Relaxed structures from a DFT study of these cases:
- a 2-atom Ag cluster on bare cubic TaN(100), distorted
- a single Ag adatom on bare cubic TaN(100), distorted
- a 3-atom Ag cluster on bare cubic TaN(100), distorted
- a 4-atom Ag cluster on bare cubic TaN(100), distorted
- a 5-atom Ag cluster on bare cubic TaN(100), distorted
- a 6-atom Ag cluster on bare cubic TaN(100), distorted

They can include metastable forms and reference structures, such as a clean host or a free molecule. Learned potentials proposed many of the starting structures, and made any amorphous part.

A slab (Ag2N48Ta48, net moment 0.1 μB), relaxed in r2SCAN+rVV10 with the first 32 atoms held:
98
Lattice="12.4087 0 0 0 12.4087 0 0 0 23.4" pbc="T T F"
N 0 0 2
N 3.102 0 2
N 6.204 0 2
N 9.307 0 2
Ta 1.551 1.551 2
Ta 4.653 1.551 2
Ta 7.755 1.551 2
Ta 10.858 1.551 2
N 0 3.102 2
N 3.102 3.102 2
N 6.204 3.102 2
N 9.307 3.102 2
Ta 1.551 4.653 2
Ta 4.653 4.653 2
Ta 7.755 4.653 2
Ta 10.858 4.653 2
N 0 6.204 2
N 3.102 6.204 2
N 6.204 6.204 2
N 9.307 6.204 2
Ta 1.551 7.755 2
Ta 4.653 7.755 2
Ta 7.755 7.755 2
Ta 10.858 7.755 2
N 0 9.306 2
N 3.102 9.306 2
N 6.204 9.306 2
N 9.307 9.306 2
Ta 1.551 10.858 2
Ta 4.653 10.858 2
Ta 7.755 10.858 2
Ta 10.858 10.858 2
Ta 2.901 0.005 4.139
Ta 9.138 0.003 4.088
N 4.63 1.362 4.148
N 10.843 1.396 4.129
N 1.576 1.742 4.113
Ta 3.306 3.101 4.138
Ta 9.461 3.119 4.107
N 1.581 4.465 4.136
N 7.754 4.498 4.141
N 4.617 4.845 4.105
N 10.86 4.839 4.143
Ta 2.893 6.212 4.137
Ta 9.163 6.212 4.119
N 4.616 7.578 4.125
N 7.752 7.926 4.125
N 1.578 7.96 4.11
Ta 3.306 9.323 4.138
Ta 9.459 9.301 4.109
N 1.574 10.678 4.133
N 7.76 10.687 4.146
N 10.842 11.025 4.134
N 4.633 11.06 4.13
Ta 0.112 0.004 4.24
N 7.766 1.734 4.151
Ta 6.075 3.095 4.23
Ta 0.144 6.21 4.217
Ta 6.299 6.209 4.25
N 10.86 7.586 4.161
Ta 6.07 9.322 4.229
Ta 6.326 0.008 4.288
Ta 12.299 3.102 4.27
Ta 12.294 9.319 4.277
N 9.332 0.003 6.194
Ta 4.747 1.547 6.236
Ta 1.445 1.554 6.219
Ta 1.462 4.619 6.228
Ta 10.972 4.562 6.237
Ta 4.752 4.676 6.21
Ta 7.649 4.748 6.233
Ta 4.747 7.722 6.222
Ta 7.642 7.658 6.225
Ta 1.458 7.773 6.211
Ta 10.962 7.839 6.244
Ta 1.449 10.848 6.229
Ta 4.751 10.859 6.226
Ta 7.672 1.45 6.316
Ta 10.935 1.661 6.313
N 9.295 3.171 6.285
N 9.289 9.242 6.283
Ta 10.935 10.746 6.313
Ta 7.674 10.957 6.312
N 3.062 0.001 6.389
N 3.135 3.098 6.387
N 3.072 6.202 6.381
N 9.305 6.207 6.366
N 3.135 9.31 6.382
N 6.245 3.106 6.593
N 12.386 6.202 6.596
N 6.241 9.302 6.588
N 12.357 12.407 6.58
N 6.128 -0.001 6.753
N 0.061 3.102 6.776
N 6.15 6.202 6.796
N 0.063 9.298 6.764
Ag 9.332 1.364 8.725
Ag 9.325 11.019 8.727

A slab (Ag2N48Ta48), relaxed in RPBE with the first 32 atoms held:
98
Lattice="12.4087 0 0 0 12.4087 0 0 0 23.4" pbc="T T F"
N 0 0 2
N 3.102 0 2
N 6.204 0 2
N 9.307 0 2
Ta 1.551 1.551 2
Ta 4.653 1.551 2
Ta 7.755 1.551 2
Ta 10.858 1.551 2
N 0 3.102 2
N 3.102 3.102 2
N 6.204 3.102 2
N 9.307 3.102 2
Ta 1.551 4.653 2
Ta 4.653 4.653 2
Ta 7.755 4.653 2
Ta 10.858 4.653 2
N 0 6.204 2
N 3.102 6.204 2
N 6.204 6.204 2
N 9.307 6.204 2
Ta 1.551 7.755 2
Ta 4.653 7.755 2
Ta 7.755 7.755 2
Ta 10.858 7.755 2
N 0 9.306 2
N 3.102 9.306 2
N 6.204 9.306 2
N 9.307 9.306 2
Ta 1.551 10.858 2
Ta 4.653 10.858 2
Ta 7.755 10.858 2
Ta 10.858 10.858 2
Ta 9.166 0 4.141
Ta 2.945 -0.001 4.193
N 4.647 1.374 4.173
N 10.851 1.402 4.171
N 1.559 1.713 4.165
N 7.76 1.708 4.186
Ta 3.269 3.089 4.187
Ta 9.439 3.104 4.161
N 1.565 4.476 4.171
N 7.753 4.502 4.171
N 4.621 4.809 4.155
N 10.854 4.812 4.18
Ta 2.93 6.204 4.184
Ta 9.173 6.205 4.171
N 4.621 7.599 4.155
N 10.855 7.597 4.179
N 1.565 7.933 4.171
N 7.753 7.907 4.172
Ta 3.269 9.319 4.186
Ta 9.439 9.304 4.161
N 1.558 10.695 4.164
N 7.76 10.701 4.186
N 4.647 11.034 4.173
N 10.851 11.006 4.171
Ta 0.095 0 4.305
Ta 6.319 0 4.336
Ta 6.091 3.089 4.276
Ta 12.304 3.094 4.319
Ta 0.116 6.204 4.271
Ta 6.278 6.204 4.269
Ta 6.091 9.32 4.276
Ta 12.304 9.315 4.319
N 9.332 0 6.294
Ta 1.46 1.544 6.318
Ta 4.732 1.531 6.317
Ta 10.947 4.61 6.314
Ta 1.468 4.653 6.316
Ta 4.747 4.716 6.311
Ta 7.64 4.749 6.319
Ta 4.747 7.693 6.311
Ta 7.64 7.66 6.319
Ta 1.469 7.755 6.316
Ta 10.947 7.799 6.313
Ta 1.461 10.867 6.317
Ta 4.732 10.877 6.318
Ta 7.685 1.479 6.402
Ta 10.915 1.64 6.401
N 9.284 3.164 6.374
N 9.284 9.245 6.374
Ta 10.915 10.769 6.401
Ta 7.685 10.93 6.401
N 3.069 0 6.522
N 3.125 3.105 6.466
N 3.075 6.204 6.51
N 9.306 6.204 6.48
N 3.125 9.304 6.466
N 12.365 0 6.721
N 6.219 3.11 6.691
N 6.22 9.299 6.691
N 0.047 3.114 6.84
N 12.391 6.204 6.778
N 0.048 9.295 6.837
N 6.152 0 6.866
N 6.174 6.204 6.996
Ag 9.331 1.424 8.957
Ag 9.338 10.981 8.957

A slab (Ag2N48Ta48, net moment 0.6 μB), relaxed in r2SCAN+rVV10 with the first 32 atoms held:
98
Lattice="12.4087 0 0 0 12.4087 0 0 0 23.4" pbc="T T F"
N 0 0 2
N 3.102 0 2
N 6.204 0 2
N 9.307 0 2
Ta 1.551 1.551 2
Ta 4.653 1.551 2
Ta 7.755 1.551 2
Ta 10.858 1.551 2
N 0 3.102 2
N 3.102 3.102 2
N 6.204 3.102 2
N 9.307 3.102 2
Ta 1.551 4.653 2
Ta 4.653 4.653 2
Ta 7.755 4.653 2
Ta 10.858 4.653 2
N 0 6.204 2
N 3.102 6.204 2
N 6.204 6.204 2
N 9.307 6.204 2
Ta 1.551 7.755 2
Ta 4.653 7.755 2
Ta 7.755 7.755 2
Ta 10.858 7.755 2
N 0 9.306 2
N 3.102 9.306 2
N 6.204 9.306 2
N 9.307 9.306 2
Ta 1.551 10.858 2
Ta 4.653 10.858 2
Ta 7.755 10.858 2
Ta 10.858 10.858 2
Ta 2.905 0.013 4.134
N 4.634 1.36 4.141
N 10.849 1.386 4.11
N 7.77 1.716 4.109
N 1.56 1.752 4.107
Ta 3.298 3.098 4.141
Ta 9.463 3.109 4.098
N 1.561 4.454 4.138
N 7.755 4.496 4.129
N 4.616 4.834 4.107
N 10.85 4.828 4.15
Ta 2.894 6.195 4.145
Ta 9.165 6.211 4.124
N 4.606 7.571 4.121
N 10.857 7.592 4.15
N 1.601 7.944 4.103
Ta 3.318 9.319 4.14
Ta 9.455 9.311 4.124
N 1.598 10.68 4.128
N 10.861 11.027 4.137
N 4.643 11.063 4.104
Ta 9.156 12.403 4.114
Ta 0.135 0.01 4.22
Ta 6.074 3.088 4.214
Ta 0.127 6.193 4.227
Ta 6.296 6.214 4.235
N 7.767 7.933 4.151
Ta 6.076 9.312 4.216
Ta 12.322 9.309 4.239
N 7.762 10.686 4.17
Ta 6.334 0.011 4.293
Ta 12.266 3.11 4.307
Ta 1.48 1.501 6.2
Ta 4.742 1.564 6.222
N 9.237 3.122 6.222
Ta 1.507 4.678 6.22
Ta 4.776 4.719 6.213
Ta 7.644 4.772 6.237
Ta 4.755 7.68 6.229
Ta 7.625 7.662 6.249
Ta 1.446 7.809 6.214
Ta 10.972 7.849 6.244
Ta 10.98 10.744 6.24
Ta 1.441 10.791 6.227
Ta 4.722 10.831 6.203
Ta 7.663 1.43 6.327
Ta 10.949 1.694 6.32
Ta 7.66 10.973 6.277
N 9.351 12.383 6.272
N 3.155 3.108 6.379
Ta 10.968 4.508 6.361
N 3.083 6.215 6.41
N 9.293 6.218 6.356
N 3.127 9.295 6.391
N 9.316 9.305 6.364
N 3.064 12.394 6.387
N 6.237 3.114 6.547
N 0.168 3.098 6.642
N 12.376 6.194 6.583
N 6.231 9.306 6.59
N 12.37 12.406 6.571
N 6.086 12.389 6.68
N 6.177 6.211 6.89
N 0.036 9.292 6.866
Ag 10.252 2.98 8.769
Ag 8.433 0.931 8.925

A slab (Ag2N48Ta48), relaxed in RPBE with the first 32 atoms held:
98
Lattice="12.4087 0 0 0 12.4087 0 0 0 23.4" pbc="T T F"
N 0 0 2
N 3.102 0 2
N 6.204 0 2
N 9.307 0 2
Ta 1.551 1.551 2
Ta 4.653 1.551 2
Ta 7.755 1.551 2
Ta 10.858 1.551 2
N 0 3.102 2
N 3.102 3.102 2
N 6.204 3.102 2
N 9.307 3.102 2
Ta 1.551 4.653 2
Ta 4.653 4.653 2
Ta 7.755 4.653 2
Ta 10.858 4.653 2
N 0 6.204 2
N 3.102 6.204 2
N 6.204 6.204 2
N 9.307 6.204 2
Ta 1.551 7.755 2
Ta 4.653 7.755 2
Ta 7.755 7.755 2
Ta 10.858 7.755 2
N 0 9.306 2
N 3.102 9.306 2
N 6.204 9.306 2
N 9.307 9.306 2
Ta 1.551 10.858 2
Ta 4.653 10.858 2
Ta 7.755 10.858 2
Ta 10.858 10.858 2
Ta 2.926 0.005 4.201
Ta 9.177 -0.001 4.17
N 4.623 1.386 4.155
N 10.846 1.393 4.192
N 1.564 1.73 4.16
N 7.77 1.708 4.197
Ta 3.273 3.103 4.2
Ta 6.086 3.101 4.246
Ta 9.441 3.102 4.155
N 1.564 4.474 4.159
N 7.769 4.498 4.19
N 4.625 4.818 4.154
N 10.846 4.812 4.193
Ta 2.928 6.198 4.199
Ta 9.179 6.208 4.172
N 4.624 7.584 4.153
N 10.854 7.598 4.181
N 1.579 7.922 4.157
N 7.762 7.914 4.184
Ta 3.281 9.306 4.201
Ta 6.082 9.307 4.25
Ta 9.435 9.304 4.174
N 1.579 10.69 4.156
N 7.764 10.698 4.186
N 4.622 11.029 4.153
N 10.851 11.013 4.179
Ta 0.114 0.005 4.269
Ta 6.29 0.003 4.271
Ta 12.301 3.102 4.303
Ta 0.116 6.199 4.27
Ta 6.29 6.202 4.272
Ta 12.324 9.306 4.269
Ta 4.75 1.479 6.309
Ta 1.48 1.558 6.306
Ta 1.481 4.649 6.307
Ta 10.97 4.579 6.346
Ta 4.749 4.726 6.308
Ta 7.629 4.773 6.344
Ta 4.741 7.689 6.31
Ta 7.639 7.666 6.325
Ta 1.451 7.8 6.315
Ta 10.959 7.841 6.321
Ta 1.451 10.812 6.313
Ta 10.958 10.767 6.32
Ta 4.741 10.927 6.311
Ta 7.636 10.948 6.326
Ta 7.63 1.432 6.358
Ta 10.971 1.628 6.357
N 9.284 3.119 6.386
N 9.307 12.395 6.437
N 3.143 3.102 6.462
N 3.065 6.213 6.516
N 9.307 6.211 6.455
N 3.129 9.307 6.468
N 9.296 9.306 6.457
N 3.064 12.401 6.515
N 6.215 3.104 6.628
N 12.385 6.209 6.718
N 6.212 9.306 6.663
N 12.382 12.404 6.71
N 0.073 3.105 6.846
N 6.171 6.218 7.004
N 0.024 9.305 6.961
N 6.169 12.395 7.008
Ag 9.362 2.83 8.756
Ag 9.2 2.343 11.33

A slab (Ag3N48Ta48), relaxed in PBEsol with the first 32 atoms held:
99
Lattice="12.4087 0 0 0 12.4087 0 0 0 23.4" pbc="T T F"
N 0 0 2
N 3.102 0 2
N 6.204 0 2
N 9.307 0 2
Ta 1.551 1.551 2
Ta 4.653 1.551 2
Ta 7.755 1.551 2
Ta 10.858 1.551 2
N 0 3.102 2
N 3.102 3.102 2
N 6.204 3.102 2
N 9.307 3.102 2
Ta 1.551 4.653 2
Ta 4.653 4.653 2
Ta 7.755 4.653 2
Ta 10.858 4.653 2
N 0 6.204 2
N 3.102 6.204 2
N 6.204 6.204 2
N 9.307 6.204 2
Ta 1.551 7.755 2
Ta 4.653 7.755 2
Ta 7.755 7.755 2
Ta 10.858 7.755 2
N 0 9.306 2
N 3.102 9.306 2
N 6.204 9.306 2
N 9.307 9.306 2
Ta 1.551 10.858 2
Ta 4.653 10.858 2
Ta 7.755 10.858 2
Ta 10.858 10.858 2
Ta 2.949 0.005 4.132
Ta 9.152 0.006 4.137
N 4.649 1.379 4.113
N 10.856 1.379 4.115
N 1.564 1.713 4.11
N 7.764 1.727 4.116
Ta 3.271 3.102 4.109
Ta 9.467 3.101 4.137
N 1.564 4.491 4.11
N 7.765 4.477 4.116
N 4.648 4.824 4.112
N 10.855 4.824 4.114
Ta 2.949 6.198 4.133
Ta 9.152 6.197 4.137
N 4.652 7.585 4.116
N 10.847 7.582 4.115
N 1.567 7.931 4.123
N 7.773 7.923 4.118
Ta 3.263 9.306 4.13
Ta 9.47 9.306 4.132
N 1.567 10.681 4.123
N 7.773 10.69 4.118
N 4.652 11.027 4.115
N 10.847 11.03 4.116
Ta 0.127 0.002 4.226
Ta 6.316 0.016 4.226
Ta 6.073 3.102 4.229
Ta 12.319 3.102 4.225
Ta 0.127 6.202 4.226
Ta 6.316 6.188 4.226
Ta 6.093 9.306 4.204
Ta 12.291 9.306 4.199
Ta 7.699 1.492 6.213
Ta 10.923 1.557 6.199
N 3.084 3.102 6.222
Ta 10.923 4.646 6.199
Ta 7.697 4.711 6.214
Ta 1.469 7.71 6.211
Ta 7.689 7.736 6.205
Ta 4.742 7.804 6.202
Ta 10.93 7.762 6.202
Ta 4.742 10.809 6.201
Ta 1.469 10.902 6.211
Ta 7.69 10.876 6.205
Ta 10.93 10.85 6.203
Ta 1.48 1.477 6.3
Ta 4.713 1.595 6.295
Ta 4.712 4.61 6.295
Ta 1.478 4.726 6.3
N 3.115 6.259 6.327
N 3.115 12.352 6.326
N 9.332 3.102 6.391
N 9.299 6.214 6.422
N 3.114 9.306 6.376
N 9.326 9.306 6.394
N 9.3 12.399 6.424
N 0.017 3.101 6.531
N 6.308 3.101 6.524
N 6.181 6.217 6.599
N 12.362 6.215 6.63
N 0.019 9.306 6.597
N 6.255 9.306 6.63
N 6.181 12.396 6.598
N 12.363 12.397 6.63
Ag 2.812 1.704 8.755
Ag 5.128 3.119 8.81
Ag 2.78 4.479 8.763

A slab (Ag3N48Ta48), relaxed in PBEsol with the first 32 atoms held:
99
Lattice="12.4087 0 0 0 12.4087 0 0 0 23.4" pbc="T T F"
N 0 0 2
N 3.102 0 2
N 6.204 0 2
N 9.307 0 2
Ta 1.551 1.551 2
Ta 4.653 1.551 2
Ta 7.755 1.551 2
Ta 10.858 1.551 2
N 0 3.102 2
N 3.102 3.102 2
N 6.204 3.102 2
N 9.307 3.102 2
Ta 1.551 4.653 2
Ta 4.653 4.653 2
Ta 7.755 4.653 2
Ta 10.858 4.653 2
N 0 6.204 2
N 3.102 6.204 2
N 6.204 6.204 2
N 9.307 6.204 2
Ta 1.551 7.755 2
Ta 4.653 7.755 2
Ta 7.755 7.755 2
Ta 10.858 7.755 2
N 0 9.306 2
N 3.102 9.306 2
N 6.204 9.306 2
N 9.307 9.306 2
Ta 1.551 10.858 2
Ta 4.653 10.858 2
Ta 7.755 10.858 2
Ta 10.858 10.858 2
N 4.653 1.379 4.121
N 10.849 1.378 4.111
N 1.561 1.721 4.123
N 7.776 1.725 4.116
Ta 3.25 3.098 4.132
Ta 9.48 3.105 4.133
N 1.566 4.48 4.132
N 7.775 4.481 4.114
N 4.647 4.818 4.118
N 10.85 4.831 4.113
Ta 2.952 6.209 4.128
Ta 9.15 6.206 4.143
N 4.646 7.586 4.123
N 10.855 7.581 4.115
N 1.563 7.92 4.11
N 7.769 7.932 4.112
Ta 3.265 9.306 4.103
Ta 9.477 9.307 4.134
N 1.566 10.697 4.113
N 7.769 10.678 4.11
N 4.654 11.023 4.111
N 10.85 11.035 4.112
Ta 2.96 12.397 4.149
Ta 9.148 12.406 4.143
Ta 6.095 3.102 4.207
Ta 12.289 3.108 4.194
Ta 0.129 6.205 4.236
Ta 6.319 6.216 4.218
Ta 6.075 9.305 4.232
Ta 12.305 9.31 4.191
Ta 0.124 12.401 4.229
Ta 6.322 12.394 4.218
Ta 1.476 1.49 6.209
Ta 7.694 1.543 6.206
Ta 10.929 1.53 6.2
Ta 4.742 1.602 6.206
Ta 4.747 4.58 6.211
Ta 1.464 4.723 6.236
Ta 7.691 4.657 6.203
Ta 10.918 4.659 6.201
Ta 7.71 7.712 6.2
Ta 10.91 7.719 6.196
N 3.073 9.305 6.212
Ta 7.712 10.896 6.201
Ta 10.923 10.89 6.199
N 3.128 6.154 6.307
Ta 1.458 7.681 6.295
Ta 4.745 7.849 6.305
Ta 4.74 10.784 6.298
Ta 1.475 10.936 6.299
N 3.113 0.013 6.375
N 9.293 0.011 6.44
N 3.107 3.1 6.372
N 9.332 3.097 6.396
N 9.284 6.187 6.445
N 9.344 9.306 6.381
N 6.332 9.311 6.54
N 12.376 9.298 6.46
N 6.187 0.002 6.584
N 0.015 3.099 6.557
N 6.257 3.092 6.647
N 6.181 6.199 6.572
N 12.349 6.186 6.648
N 12.374 0.015 6.661
Ag 2.883 7.156 8.702
Ag 4.368 9.457 8.789
Ag 1.649 9.595 8.772

A slab (Ag3N48Ta48), relaxed in PBEsol with the first 32 atoms held:
99
Lattice="12.4087 0 0 0 12.4087 0 0 0 23.4" pbc="T T F"
N 0 0 2
N 3.102 0 2
N 6.204 0 2
N 9.307 0 2
Ta 1.551 1.551 2
Ta 4.653 1.551 2
Ta 7.755 1.551 2
Ta 10.858 1.551 2
N 0 3.102 2
N 3.102 3.102 2
N 6.204 3.102 2
N 9.307 3.102 2
Ta 1.551 4.653 2
Ta 4.653 4.653 2
Ta 7.755 4.653 2
Ta 10.858 4.653 2
N 0 6.204 2
N 3.102 6.204 2
N 6.204 6.204 2
N 9.307 6.204 2
Ta 1.551 7.755 2
Ta 4.653 7.755 2
Ta 7.755 7.755 2
Ta 10.858 7.755 2
N 0 9.306 2
N 3.102 9.306 2
N 6.204 9.306 2
N 9.307 9.306 2
Ta 1.551 10.858 2
Ta 4.653 10.858 2
Ta 7.755 10.858 2
Ta 10.858 10.858 2
Ta 2.94 0.001 4.111
Ta 9.142 0.001 4.135
N 4.646 1.38 4.112
N 10.847 1.375 4.11
N 1.557 1.716 4.122
N 7.765 1.722 4.117
Ta 3.244 3.095 4.143
Ta 9.468 3.101 4.135
N 1.558 4.48 4.122
N 7.767 4.481 4.116
N 4.643 4.822 4.119
N 10.843 4.824 4.117
Ta 2.952 6.203 4.135
Ta 9.144 6.205 4.14
N 4.639 7.584 4.131
N 10.849 7.578 4.119
N 1.565 7.923 4.138
N 7.768 7.93 4.112
Ta 3.259 9.304 4.12
Ta 9.473 9.298 4.134
N 1.571 10.689 4.128
N 7.775 10.678 4.115
N 4.638 11.022 4.118
N 10.843 11.029 4.107
Ta 0.129 0.006 4.24
Ta 6.087 3.101 4.213
Ta 12.297 3.088 4.215
Ta 0.114 6.206 4.215
Ta 6.315 6.21 4.205
Ta 6.087 9.302 4.218
Ta 12.299 9.311 4.207
Ta 6.319 12.401 4.202
Ta 7.673 1.537 6.203
Ta 4.727 1.622 6.207
Ta 10.896 1.586 6.197
Ta 4.738 4.614 6.206
Ta 1.468 4.714 6.212
Ta 7.688 4.665 6.205
Ta 10.924 4.659 6.203
Ta 1.452 7.665 6.243
Ta 7.7 7.73 6.2
Ta 10.93 7.74 6.206
Ta 4.755 7.799 6.242
Ta 4.787 10.809 6.234
Ta 10.904 10.821 6.191
Ta 7.685 10.876 6.2
N 3.163 0 6.255
Ta 1.463 1.443 6.329
N 3.096 9.275 6.311
Ta 1.434 10.98 6.285
N 9.271 0.002 6.401
N 3.107 3.107 6.374
N 9.315 3.109 6.409
N 3.106 6.202 6.38
N 9.292 6.199 6.419
N 9.327 9.296 6.401
N 0.024 9.306 6.549
N 6.183 0.01 6.587
N 12.272 0.008 6.559
N 0.022 3.095 6.565
N 6.242 3.113 6.641
N 6.193 6.2 6.605
N 6.277 9.29 6.617
N 12.36 6.188 6.675
Ag 3.177 9.748 8.475
Ag 2.1 12.358 8.755
Ag 3.488 11.059 10.67

A slab (Ag3N48Ta48), relaxed in PBEsol with the first 32 atoms held:
99
Lattice="12.4087 0 0 0 12.4087 0 0 0 23.4" pbc="T T F"
N 0 0 2
N 3.102 0 2
N 6.204 0 2
N 9.307 0 2
Ta 1.551 1.551 2
Ta 4.653 1.551 2
Ta 7.755 1.551 2
Ta 10.858 1.551 2
N 0 3.102 2
N 3.102 3.102 2
N 6.204 3.102 2
N 9.307 3.102 2
Ta 1.551 4.653 2
Ta 4.653 4.653 2
Ta 7.755 4.653 2
Ta 10.858 4.653 2
N 0 6.204 2
N 3.102 6.204 2
N 6.204 6.204 2
N 9.307 6.204 2
Ta 1.551 7.755 2
Ta 4.653 7.755 2
Ta 7.755 7.755 2
Ta 10.858 7.755 2
N 0 9.306 2
N 3.102 9.306 2
N 6.204 9.306 2
N 9.307 9.306 2
Ta 1.551 10.858 2
Ta 4.653 10.858 2
Ta 7.755 10.858 2
Ta 10.858 10.858 2
Ta 2.943 0.008 4.14
Ta 9.159 0.009 4.134
N 4.644 1.379 4.114
N 10.856 1.386 4.126
N 1.563 1.731 4.114
N 7.767 1.717 4.112
Ta 3.272 3.103 4.14
Ta 9.469 3.101 4.102
N 1.562 4.474 4.114
N 7.767 4.489 4.115
N 4.646 4.826 4.113
N 10.853 4.819 4.126
Ta 2.943 6.195 4.14
Ta 9.156 6.197 4.132
N 4.641 7.578 4.114
N 10.852 7.588 4.114
N 1.573 7.925 4.115
N 7.763 7.926 4.126
Ta 3.276 9.307 4.129
Ta 9.451 9.308 4.128
N 1.572 10.688 4.115
N 7.763 10.689 4.127
N 4.643 11.035 4.114
N 10.853 11.026 4.115
Ta 0.114 0.015 4.217
Ta 6.324 0.011 4.236
Ta 6.096 3.102 4.194
Ta 12.28 3.103 4.242
Ta 0.115 6.19 4.217
Ta 6.325 6.196 4.235
Ta 6.077 9.306 4.194
Ta 12.303 9.306 4.206
Ta 1.485 1.529 6.205
Ta 4.721 1.525 6.212
N 9.286 3.101 6.212
Ta 1.484 4.676 6.205
Ta 4.716 4.682 6.209
Ta 1.478 7.747 6.204
Ta 4.721 7.747 6.201
Ta 7.667 7.709 6.211
Ta 10.943 7.814 6.201
Ta 10.943 10.797 6.201
Ta 1.479 10.865 6.203
Ta 4.721 10.867 6.203
Ta 7.668 10.903 6.211
Ta 7.702 1.452 6.296
Ta 10.938 1.607 6.299
Ta 10.934 4.59 6.296
Ta 7.7 4.749 6.298
N 9.315 6.267 6.327
N 9.317 12.347 6.332
N 3.132 3.102 6.383
N 3.076 6.212 6.425
N 3.123 9.307 6.388
N 9.308 9.306 6.373
N 3.078 12.402 6.423
N 6.184 3.105 6.465
N 0.068 3.101 6.611
N 12.384 6.21 6.582
N 0.047 9.306 6.646
N 6.21 9.307 6.577
N 12.386 12.401 6.581
N 6.16 6.225 6.653
N 6.161 12.387 6.65
Ag 9.513 1.735 8.741
Ag 7.15 3.057 8.721
Ag 9.446 4.497 8.728

A slab (Ag3N48Ta48, net moment 0.6 μB), relaxed in r2SCAN+rVV10 with the first 32 atoms held:
99
Lattice="12.4087 0 0 0 12.4087 0 0 0 23.4" pbc="T T F"
N 0 0 2
N 3.102 0 2
N 6.204 0 2
N 9.307 0 2
Ta 1.551 1.551 2
Ta 4.653 1.551 2
Ta 7.755 1.551 2
Ta 10.858 1.551 2
N 0 3.102 2
N 3.102 3.102 2
N 6.204 3.102 2
N 9.307 3.102 2
Ta 1.551 4.653 2
Ta 4.653 4.653 2
Ta 7.755 4.653 2
Ta 10.858 4.653 2
N 0 6.204 2
N 3.102 6.204 2
N 6.204 6.204 2
N 9.307 6.204 2
Ta 1.551 7.755 2
Ta 4.653 7.755 2
Ta 7.755 7.755 2
Ta 10.858 7.755 2
N 0 9.306 2
N 3.102 9.306 2
N 6.204 9.306 2
N 9.307 9.306 2
Ta 1.551 10.858 2
Ta 4.653 10.858 2
Ta 7.755 10.858 2
Ta 10.858 10.858 2
Ta 2.948 0.017 4.115
Ta 9.113 0.003 4.137
N 4.66 1.393 4.145
N 10.836 1.37 4.139
N 1.561 1.744 4.141
N 7.792 1.74 4.109
Ta 3.264 3.111 4.119
Ta 9.512 3.112 4.132
N 7.795 4.482 4.131
N 4.659 4.832 4.134
N 10.838 4.856 4.109
Ta 2.948 6.205 4.118
Ta 9.112 6.223 4.133
N 4.649 7.588 4.133
N 10.839 7.578 4.145
N 1.569 7.924 4.124
N 7.774 7.963 4.114
Ta 3.272 9.311 4.098
Ta 9.506 9.318 4.134
N 1.567 10.709 4.109
N 7.777 10.671 4.141
N 4.641 11.042 4.138
N 10.842 11.057 4.111
Ta 6.113 3.111 4.245
Ta 12.278 3.109 4.221
N 1.56 4.483 4.156
Ta 6.334 6.224 4.238
Ta 12.304 9.312 4.24
Ta 6.332 12.4 4.235
Ta 0.121 0.009 4.275
Ta 0.122 6.216 4.277
Ta 6.075 9.317 4.29
Ta 1.448 1.466 6.239
Ta 10.939 1.534 6.228
Ta 4.762 1.641 6.236
Ta 7.659 1.585 6.214
Ta 4.771 4.561 6.232
Ta 7.664 4.605 6.229
Ta 1.456 4.733 6.243
Ta 10.945 4.653 6.209
Ta 7.684 7.696 6.213
Ta 10.954 7.749 6.225
N 3.076 9.318 6.217
Ta 7.691 10.897 6.229
Ta 10.959 10.854 6.206
N 3.124 0.052 6.297
N 3.126 6.16 6.296
Ta 1.464 7.646 6.333
Ta 4.735 7.869 6.324
Ta 4.747 10.748 6.328
Ta 1.468 10.966 6.33
N 9.286 0.01 6.399
N 3.11 3.106 6.366
N 9.335 3.102 6.398
N 9.285 6.194 6.395
N 9.358 9.307 6.383
N 0.039 9.305 6.549
N 6.172 0.009 6.596
N 0.029 3.101 6.613
N 6.171 6.195 6.598
N 6.361 9.3 6.642
N 12.341 0.009 6.729
N 12.341 6.189 6.728
N 6.25 3.098 6.816
Ag 2.712 7.926 8.81
Ag 2.676 10.745 8.826
Ag 5.021 9.363 8.917
